Relaxed structures from a DFT study of O2 adsorbed on Al-terminated RuAl(100) precovered with 16.7 O per nm²

They can include metastable forms and reference structures, such as a clean host or a free molecule. Learned potentials proposed many of the starting structures, and made any amorphous part.

A slab (Al48O20Ru36), relaxed in rev-vdW-DF2 with the first 48 atoms held:
104
Lattice="10.7907 0 0 -4.1503 9.9606 0 0 0 25" pbc="T T F"
Al 0 0 6
Al 4.15 0.83 6
Al 8.3 1.66 6
Al 1.66 2.49 6
Al 5.81 3.32 6
Al -0.83 4.15 6
Al 3.32 4.98 6
Al 7.471 5.81 6
Al 0.83 6.64 6
Al 4.98 7.471 6
Al -1.66 8.3 6
Al 2.49 9.131 6
Ru 2.075 0.415 7.496
Ru 6.225 1.245 7.496
Ru -0.415 2.075 7.496
Ru 3.735 2.905 7.496
Ru 7.886 3.735 7.496
Ru 1.245 4.565 7.496
Ru 5.395 5.395 7.496
Ru -1.245 6.225 7.496
Ru 2.905 7.056 7.496
Ru 7.055 7.886 7.496
Ru 0.415 8.716 7.496
Ru 4.565 9.546 7.496
Al 0 0 8.993
Al 4.15 0.83 8.993
Al 8.3 1.66 8.993
Al 1.66 2.49 8.993
Al 5.81 3.32 8.993
Al -0.83 4.15 8.993
Al 3.32 4.98 8.993
Al 7.471 5.81 8.993
Al 0.83 6.64 8.993
Al 4.98 7.471 8.993
Al -1.66 8.3 8.993
Al 2.49 9.131 8.993
Ru 2.075 0.415 10.489
Ru 6.225 1.245 10.489
Ru -0.415 2.075 10.489
Ru 3.735 2.905 10.489
Ru 7.886 3.735 10.489
Ru 1.245 4.565 10.489
Ru 5.395 5.395 10.489
Ru -1.245 6.225 10.489
Ru 2.905 7.056 10.489
Ru 7.055 7.886 10.489
Ru 0.415 8.716 10.489
Ru 4.565 9.546 10.489
Al 4.149 0.807 11.916
Al 8.313 1.627 11.894
Al 5.782 3.275 11.876
Al -1.674 8.258 11.95
Al 6.572 9.936 11.903
Al 1.719 2.602 11.975
Al -0.783 4.212 12.021
Al 3.314 4.939 11.995
Al 7.507 5.871 12.032
Al 0.791 6.58 11.968
Al 4.99 7.499 11.961
Al 2.523 9.133 11.964
Ru 1.991 0.473 13.317
Ru -0.359 2.018 13.328
Ru 0.426 8.657 13.302
Ru 6.226 1.231 13.406
Ru 3.835 2.771 13.399
Ru 7.772 3.693 13.357
Ru 5.415 5.328 13.412
Ru 7.049 8.015 13.391
Ru 2.886 7.12 13.469
Ru 4.555 9.572 13.5
Ru 1.274 4.642 13.602
Ru -1.266 6.204 13.634
O 9.091 2.77 14.654
O -0.974 9.549 14.845
O 6.321 4.219 14.939
O 4.377 6.424 14.861
O 7.395 0.758 15.031
O 0.903 1.308 14.983
O 1.834 6.244 15.031
Al 4.631 0.563 15.21
Al 2.086 2.669 15.204
Al -1.95 8.101 15.162
Al -0.763 4.205 15.323
Al 5.824 7.419 15.531
Al 10.35 0.283 15.745
O 3.832 2.112 15.726
O 0.935 3.905 15.744
O -3.545 8.72 15.657
O 4.847 8.919 15.679
Al 3.051 9.048 15.702
Al 7.581 5.253 15.789
O -0.875 6.964 16.006
Al 0.823 7.341 16.085
O 1.273 9.108 16.089
Al 5.169 3.361 16.223
Al 3.225 5.875 16.228
Al 8.151 2.258 16.294
O 8.719 4.156 16.569
O 6.605 6.357 16.639
O 9.518 1.32 16.842
O 3.969 4.467 16.797
O 6.481 2.431 16.858
O 3.218 7.598 16.971
O 1.967 6.827 17.455

A slab (Al48O20Ru36), relaxed in rev-vdW-DF2 with the first 48 atoms held:
104
Lattice="10.7907 0 0 -4.1503 9.9606 0 0 0 25" pbc="T T F"
Al 0 0 6
Al 4.15 0.83 6
Al 8.3 1.66 6
Al 1.66 2.49 6
Al 5.81 3.32 6
Al -0.83 4.15 6
Al 3.32 4.98 6
Al 7.471 5.81 6
Al 0.83 6.64 6
Al 4.98 7.471 6
Al -1.66 8.3 6
Al 2.49 9.131 6
Ru 2.075 0.415 7.496
Ru 6.225 1.245 7.496
Ru -0.415 2.075 7.496
Ru 3.735 2.905 7.496
Ru 7.886 3.735 7.496
Ru 1.245 4.565 7.496
Ru 5.395 5.395 7.496
Ru -1.245 6.225 7.496
Ru 2.905 7.056 7.496
Ru 7.055 7.886 7.496
Ru 0.415 8.716 7.496
Ru 4.565 9.546 7.496
Al 0 0 8.993
Al 4.15 0.83 8.993
Al 8.3 1.66 8.993
Al 1.66 2.49 8.993
Al 5.81 3.32 8.993
Al -0.83 4.15 8.993
Al 3.32 4.98 8.993
Al 7.471 5.81 8.993
Al 0.83 6.64 8.993
Al 4.98 7.471 8.993
Al -1.66 8.3 8.993
Al 2.49 9.131 8.993
Ru 2.075 0.415 10.489
Ru 6.225 1.245 10.489
Ru -0.415 2.075 10.489
Ru 3.735 2.905 10.489
Ru 7.886 3.735 10.489
Ru 1.245 4.565 10.489
Ru 5.395 5.395 10.489
Ru -1.245 6.225 10.489
Ru 2.905 7.056 10.489
Ru 7.055 7.886 10.489
Ru 0.415 8.716 10.489
Ru 4.565 9.546 10.489
Al 4.15 0.807 11.916
Al 8.313 1.628 11.894
Al 5.782 3.274 11.876
Al 6.571 9.936 11.902
Al 1.719 2.603 11.976
Al -0.783 4.211 12.022
Al 3.314 4.939 11.995
Al 7.507 5.871 12.032
Al 0.791 6.58 11.969
Al 4.989 7.499 11.961
Al -1.674 8.257 11.95
Al 2.522 9.133 11.964
Ru 1.99 0.473 13.317
Ru -0.36 2.017 13.328
Ru 0.427 8.656 13.302
Ru 6.226 1.231 13.406
Ru 3.834 2.772 13.398
Ru 7.772 3.692 13.357
Ru 5.415 5.328 13.412
Ru 7.049 8.015 13.391
Ru 2.885 7.12 13.471
Ru 4.555 9.572 13.5
Ru 1.274 4.643 13.604
Ru -1.267 6.203 13.635
O 9.09 2.768 14.654
O -0.974 9.55 14.844
O 6.322 4.22 14.938
O 4.377 6.422 14.861
O 7.397 0.754 15.027
O 0.901 1.305 14.984
O 1.834 6.243 15.033
Al 4.632 0.563 15.211
Al 2.084 2.666 15.203
Al -1.949 8.101 15.162
Al -0.763 4.201 15.326
Al 5.824 7.416 15.532
Al 10.349 0.28 15.746
O 3.829 2.113 15.724
O 0.936 3.903 15.745
O -3.545 8.719 15.657
O 4.847 8.916 15.677
Al 3.05 9.042 15.695
Al 7.584 5.253 15.787
O -0.875 6.965 16.008
Al 0.823 7.339 16.09
O 1.272 9.106 16.087
Al 5.168 3.361 16.221
Al 3.226 5.874 16.23
Al 8.149 2.255 16.293
O 8.718 4.153 16.569
O 6.607 6.354 16.639
O 9.516 1.317 16.842
O 3.973 4.468 16.801
O 6.477 2.423 16.852
O 3.219 7.596 16.971
O 1.967 6.827 17.458

A slab (Al48O20Ru36), relaxed in rev-vdW-DF2 with the first 48 atoms held:
104
Lattice="10.7907 0 0 -4.1503 9.9606 0 0 0 25" pbc="T T F"
Al 0 0 6
Al 4.15 0.83 6
Al 8.3 1.66 6
Al 1.66 2.49 6
Al 5.81 3.32 6
Al -0.83 4.15 6
Al 3.32 4.98 6
Al 7.471 5.81 6
Al 0.83 6.64 6
Al 4.98 7.471 6
Al -1.66 8.3 6
Al 2.49 9.131 6
Ru 2.075 0.415 7.496
Ru 6.225 1.245 7.496
Ru -0.415 2.075 7.496
Ru 3.735 2.905 7.496
Ru 7.886 3.735 7.496
Ru 1.245 4.565 7.496
Ru 5.395 5.395 7.496
Ru -1.245 6.225 7.496
Ru 2.905 7.056 7.496
Ru 7.055 7.886 7.496
Ru 0.415 8.716 7.496
Ru 4.565 9.546 7.496
Al 0 0 8.993
Al 4.15 0.83 8.993
Al 8.3 1.66 8.993
Al 1.66 2.49 8.993
Al 5.81 3.32 8.993
Al -0.83 4.15 8.993
Al 3.32 4.98 8.993
Al 7.471 5.81 8.993
Al 0.83 6.64 8.993
Al 4.98 7.471 8.993
Al -1.66 8.3 8.993
Al 2.49 9.131 8.993
Ru 2.075 0.415 10.489
Ru 6.225 1.245 10.489
Ru -0.415 2.075 10.489
Ru 3.735 2.905 10.489
Ru 7.886 3.735 10.489
Ru 1.245 4.565 10.489
Ru 5.395 5.395 10.489
Ru -1.245 6.225 10.489
Ru 2.905 7.056 10.489
Ru 7.055 7.886 10.489
Ru 0.415 8.716 10.489
Ru 4.565 9.546 10.489
Al 4.066 0.734 11.939
Al 8.268 1.633 11.934
Al 5.833 3.31 11.851
Al -0.826 4.19 11.927
Al 3.335 4.939 11.911
Al 0.858 6.668 11.913
Al 2.488 9.138 11.94
Al 10.747 0.021 11.959
Al 1.678 2.542 11.974
Al 7.513 5.869 12.033
Al 5.05 7.516 11.965
Al -1.652 8.243 12.017
Ru 3.056 7.063 13.348
Ru -0.465 2.2 13.441
Ru 3.953 2.789 13.412
Ru 7.82 3.651 13.443
Ru 5.421 5.303 13.391
Ru -1.135 6.158 13.447
Ru 0.509 8.668 13.372
Ru 1.991 0.401 13.457
Ru 6.012 1.278 13.458
Ru 1.227 4.743 13.47
Ru 7.005 7.983 13.475
Ru 4.486 9.613 13.465
O 2.709 3.905 14.748
O 0.967 1.514 14.869
O 4.304 6.247 14.85
O 7.247 0.432 15.029
O 9.048 2.97 15.029
O 6.423 4.299 14.954
Al 7.684 5.632 15.1
Al 4.052 0.299 15.301
Al 10.31 0.535 15.418
Al 2.69 8.628 15.381
O -1.712 9.55 15.384
Al -0.236 4.122 15.591
O -1.329 5.549 15.59
O 1.19 5.741 15.699
Al 5.502 7.372 15.689
O 0.884 8.738 15.657
O 6.627 8.827 15.651
Al 2.128 2.587 15.851
Al 3.021 5.444 15.934
Al -0.032 7.061 15.917
Al 7.976 1.773 16.105
O 3.835 1.901 16.108
Al -2.565 8.149 16.204
Al 5.213 3.282 16.315
O 7.009 6.622 16.395
O 4.123 8.167 16.622
O 0.801 3.284 16.711
O 2.893 7.243 16.68
O 9.354 0.984 16.757
O 6.607 2.458 16.869
O 4.134 4.501 16.893
O -1.171 7.659 17.08

A slab (Al48O18Ru36), relaxed in rev-vdW-DF2 with the first 48 atoms held:
102
Lattice="10.7907 0 0 -4.1503 9.9606 0 0 0 25" pbc="T T F"
Al 0 0 6
Al 4.15 0.83 6
Al 8.3 1.66 6
Al 1.66 2.49 6
Al 5.81 3.32 6
Al -0.83 4.15 6
Al 3.32 4.98 6
Al 7.471 5.81 6
Al 0.83 6.64 6
Al 4.98 7.471 6
Al -1.66 8.3 6
Al 2.49 9.131 6
Ru 2.075 0.415 7.496
Ru 6.225 1.245 7.496
Ru -0.415 2.075 7.496
Ru 3.735 2.905 7.496
Ru 7.886 3.735 7.496
Ru 1.245 4.565 7.496
Ru 5.395 5.395 7.496
Ru -1.245 6.225 7.496
Ru 2.905 7.056 7.496
Ru 7.055 7.886 7.496
Ru 0.415 8.716 7.496
Ru 4.565 9.546 7.496
Al 0 0 8.993
Al 4.15 0.83 8.993
Al 8.3 1.66 8.993
Al 1.66 2.49 8.993
Al 5.81 3.32 8.993
Al -0.83 4.15 8.993
Al 3.32 4.98 8.993
Al 7.471 5.81 8.993
Al 0.83 6.64 8.993
Al 4.98 7.471 8.993
Al -1.66 8.3 8.993
Al 2.49 9.131 8.993
Ru 2.075 0.415 10.489
Ru 6.225 1.245 10.489
Ru -0.415 2.075 10.489
Ru 3.735 2.905 10.489
Ru 7.886 3.735 10.489
Ru 1.245 4.565 10.489
Ru 5.395 5.395 10.489
Ru -1.245 6.225 10.489
Ru 2.905 7.056 10.489
Ru 7.055 7.886 10.489
Ru 0.415 8.716 10.489
Ru 4.565 9.546 10.489
Al 4.155 0.856 11.94
Al 8.311 1.632 11.885
Al 5.788 3.266 11.901
Al 4.975 7.488 11.906
Al 2.457 9.115 11.947
Al 6.614 9.955 11.885
Al 1.72 2.571 11.971
Al -0.787 4.213 12.011
Al 3.34 4.933 11.994
Al 7.529 5.884 12.024
Al 0.809 6.581 12.021
Al -1.743 8.258 11.962
Ru 0.305 8.688 13.315
Ru 1.99 0.466 13.378
Ru -0.38 2.02 13.377
Ru 3.834 2.81 13.438
Ru 7.818 3.682 13.355
Ru 5.477 5.364 13.386
Ru 2.969 7.09 13.406
Ru 6.917 8.032 13.421
Ru 6.287 1.163 13.452
Ru 1.333 4.574 13.517
Ru 4.549 9.563 13.461
Ru -1.266 6.219 13.667
O 9.104 2.799 14.725
O 4.416 6.419 14.828
O 7.422 0.319 14.891
O 6.467 4.31 14.888
O -0.996 9.548 14.915
O 0.814 1.304 15.042
Al 2.079 2.602 15.174
Al -0.593 4.263 15.24
Al -2.1 8.151 15.165
Al 4.653 0.568 15.274
Al 2.979 5.42 15.61
Al 0.668 7.603 15.589
O 3.855 2.127 15.728
Al 7.778 5.37 15.699
O 7.041 8.697 15.66
Al 10.101 0.206 15.794
O 1.226 4.123 15.761
Al 5.677 7.357 15.864
Al 2.962 8.805 15.924
O -0.959 7.025 15.974
Al 5.259 3.414 16.106
O 2.256 6.999 16.13
O 1.234 9.243 16.315
O 4.652 8.689 16.413
Al 8.318 2.53 16.485
O 8.926 4.293 16.577
O 4.039 4.529 16.626
O 6.591 2.497 16.75
O 6.743 6.301 16.685
O 9.5 1.362 16.921
